Relaxed crystal structures

Co2FeGe (Fm-3m), relaxed in revTPSS:
{"group": "Fm-3m", "cell": {"a": 5.66}, "sites": [["Co", "8c", 0.25, 0.25, 0.25], ["Fe", "4a", 0, 0, 0], ["Ge", "4b", 0.5, 0.5, 0.5]]}

VFeCo4Ga2 (P4/mmm), relaxed in r2SCAN:
{"group": "P4/mmm", "cell": {"a": 4.061, "c": 5.666}, "sites": [["V", "1a", 0, 0, 0], ["Fe", "1d", 0.5, 0.5, 0.5], ["Ga", "1c", 0.5, 0.5, 0], ["Ga", "1b", 0, 0, 0.5], ["Co", "4i", 0, 0.5, 0.2474]]}

Fe8Co (R-3), relaxed in r2SCAN:
{"group": "R-3", "cell": {"a": 6.997, "c": 7.404}, "sites": [["Co", "3a", 0, 0, 0], ["Fe", "6c", 0, 0, 0.3308], ["Fe", "18f", 0.3285, -0.0026, 0.1091]]}
